Relaxed structures: Pm-3m SrTiO3(100) on P4mm BaTiO3(100)

1 cell of SrTiO3(100) on 1 of BaTiO3(100), with [001] along [010]; the film is strained by +3.5% and +1.9% in the plane and −1.3% along its normal. The learned potential PET-MAD placed the film on the substrate, for up to three pairs of terminations. DFT then relaxed up to 6 Å on each side of the interface, with the rest of the substrate held and the rest of the film rigid, and the same atoms of each slab alone.

The interface (5 Ba, 30 O, 5 Sr and 10 Ti atoms), relaxed in r2SCAN+rVV10:
50
Lattice="3.9762 0 0 0 4.0379 0 0 0 50.4" pbc="T T F"
Ba 0.01 0.02 6.738
O 1.981 1.968 6.693
O 3.968 1.98 8.603
Ti 2.004 2.074 8.585
O 1.986 3.969 8.595
Ba 0.004 0.014 10.643
O 1.986 1.972 10.633
O 0 1.974 12.603
Ti 1.988 2.087 12.603
O 1.988 3.953 12.603
Ba 0 0.013 14.591
O 1.988 1.974 14.591
O 0 1.974 16.579
Ti 1.988 2.087 16.579
O 1.988 3.953 16.579
Ba 0 0.013 18.567
O 1.988 1.974 18.567
O 0.036 1.975 20.557
Ti 1.933 2.094 20.557
O 1.999 3.948 20.557
Ba 3.955 0.016 22.544
O 2.008 1.969 22.537
Ti 1.925 2.095 24.53
O 0.04 1.971 24.554
O 2 3.947 24.564
Sr 3.933 0.062 26.445
O 2.037 1.919 26.438
O 0.04 1.963 28.359
Ti 1.926 2.093 28.354
O 2.004 3.949 28.358
Sr 3.96 0.014 30.287
O 2.025 1.944 30.273
O 0.016 1.979 32.189
Ti 2.004 1.979 32.189
O 2.004 3.998 32.189
O 2.004 1.979 34.115
Sr 0.016 3.998 34.115
O 0.016 1.979 36.041
Ti 2.004 1.979 36.041
O 2.004 3.998 36.041
O 2.004 1.979 37.967
Sr 0.016 3.998 37.967
O 2.018 0.014 39.879
Ti 1.917 1.881 39.866
O 0.053 2.005 39.883
O 2.044 1.98 41.809
Sr 3.926 4.023 41.929
Ti 1.912 2.097 43.626
O 0.081 1.94 43.716
O 2.027 3.916 43.692

The strained slab of Pm-3m SrTiO3(100) alone (15 O, 5 Sr and 5 Ti atoms), relaxed in r2SCAN+rVV10:
25
Lattice="3.9762 0 0 0 4.0379 0 0 0 30.72" pbc="T T F"
O 2.018 2.052 6.714
Sr 3.975 3.868 6.956
Ti 1.986 1.87 8.582
O 0.022 1.954 8.634
O 2.003 4.016 8.632
O 2.013 2.006 10.56
Sr 0.011 3.952 10.623
O 0.02 1.976 12.472
Ti 2.008 1.976 12.472
O 2.008 3.995 12.472
O 2.008 1.976 14.398
Sr 0.02 3.995 14.398
O 0.02 1.976 16.324
Ti 2.008 1.976 16.324
O 2.008 3.995 16.324
O 2.008 1.976 18.25
Sr 0.02 3.995 18.25
Ti 1.92 1.877 20.149
O 2.022 0.011 20.162
O 0.057 2.002 20.166
O 2.048 1.977 22.092
Sr 3.93 4.02 22.212
Ti 1.916 2.094 23.909
O 0.084 1.936 23.999
O 2.03 3.913 23.975

The interface (5 Ba, 30 O, 5 Sr and 10 Ti atoms), relaxed in r2SCAN+rVV10:
50
Lattice="3.9762 0 0 0 4.0379 0 0 0 50.4" pbc="T T F"
O 0.096 1.929 6.615
O 2.035 3.887 6.637
Ti 1.912 2.096 6.747
Ba 3.957 0.009 8.548
O 2.011 1.966 8.627
O 0.048 1.962 10.615
Ti 1.919 2.101 10.633
O 2.007 3.935 10.617
Ba 0 0.013 12.601
O 1.988 1.974 12.601
O 0 1.974 14.589
Ti 1.988 2.087 14.589
O 1.988 3.953 14.589
Ba 0 0.013 16.577
O 1.988 1.974 16.577
O 0 1.974 18.565
Ti 1.988 2.087 18.565
O 1.988 3.953 18.565
Ba 3.967 0.013 20.547
O 1.997 1.972 20.547
O 0.034 1.975 22.537
Ti 1.934 2.092 22.537
O 1.997 3.949 22.537
Ba 3.956 0.015 24.524
O 2.006 1.971 24.517
O 0.035 1.973 26.534
Ti 1.93 2.095 26.51
O 1.998 3.95 26.544
Sr 3.939 0.058 28.426
O 2.03 1.924 28.419
O 0.034 1.964 30.341
Ti 1.939 2.086 30.337
O 2.004 3.953 30.338
O 2.002 1.981 32.258
Sr 0.014 4 32.258
O 0.014 1.981 34.184
Ti 2.002 1.981 34.184
O 2.002 4 34.184
O 2.002 1.981 36.11
Sr 0.014 4 36.11
O 0.014 1.981 38.036
Ti 2.002 1.981 38.036
O 2.002 4 38.036
Sr 0.041 0.008 39.884
O 1.984 1.948 39.942
O 0.005 1.993 41.873
Ti 2.063 2.082 41.926
O 2.016 3.975 41.879
Sr 0.079 0.071 43.549
O 1.966 1.914 43.788

The strained slab of Pm-3m SrTiO3(100) alone (15 O, 5 Sr and 5 Ti atoms), relaxed in r2SCAN+rVV10:
25
Lattice="3.9762 0 0 0 4.0379 0 0 0 30.72" pbc="T T F"
O 2.042 1.698 6.722
Ti 3.882 1.862 6.813
O 0.015 3.665 6.765
Sr 1.931 3.844 8.509
O 0.025 1.684 8.629
O 2.006 1.716 10.558
Ti 3.888 1.855 10.568
O 3.972 3.706 10.557
O 3.966 1.744 12.473
Sr 1.978 3.763 12.473
O 1.978 1.744 14.399
Ti 3.966 1.744 14.399
O 3.966 3.763 14.399
O 3.966 1.744 16.325
Sr 1.978 3.763 16.325
O 1.978 1.744 18.251
Ti 3.966 1.744 18.251
O 3.966 3.763 18.251
Sr 2.004 3.808 20.099
O 3.948 1.71 20.157
Ti 0.051 1.844 22.141
O 1.969 1.755 22.087
O 0.003 3.737 22.093
Sr 2.042 3.872 23.764
O 3.93 1.676 24.003

The interface (5 Ba, 30 O, 5 Sr and 10 Ti atoms), relaxed in r2SCAN+rVV10:
50
Lattice="3.9762 0 0 0 4.0379 0 0 0 50.4" pbc="T T F"
O 1.981 1.968 6.618
Ba 0.01 0.02 6.663
O 3.968 1.98 8.529
Ti 2.004 2.074 8.511
O 1.986 3.969 8.521
Ba 0.004 0.014 10.568
O 1.986 1.972 10.558
O 0 1.974 12.529
Ti 1.988 2.087 12.529
O 1.988 3.953 12.529
Ba 0 0.013 14.517
O 1.988 1.974 14.517
O 0 1.974 16.505
Ti 1.988 2.087 16.505
O 1.988 3.953 16.505
Ba 0 0.013 18.493
O 1.988 1.974 18.493
O 3.949 1.976 20.489
Ti 2.029 2.1 20.475
O 1.978 3.945 20.469
Ba 0.006 0.031 22.483
O 1.98 1.958 22.462
O 1.989 3.907 24.316
Ti 1.989 2.172 24.417
O 3.975 1.91 24.584
O 1.986 1.816 26.394
Ti 0.001 1.537 26.559
O 0.004 3.843 26.729
O 3.959 1.817 28.442
Sr 2 3.622 28.419
Ti 0.038 1.623 30.363
O 1.967 1.756 30.352
O 3.968 3.81 30.373
O 3.971 1.739 32.281
Sr 1.983 3.758 32.281
O 1.983 1.739 34.207
Ti 3.971 1.739 34.207
O 3.971 3.758 34.207
O 3.971 1.739 36.133
Sr 1.983 3.758 36.133
O 1.983 1.739 38.059
Ti 3.971 1.739 38.059
O 3.971 3.758 38.059
Sr 2.01 3.804 39.907
O 3.953 1.706 39.965
Ti 0.056 1.839 41.949
O 1.974 1.751 41.896
O 0.008 3.733 41.902
Sr 2.047 3.867 43.572
O 3.935 1.671 43.812
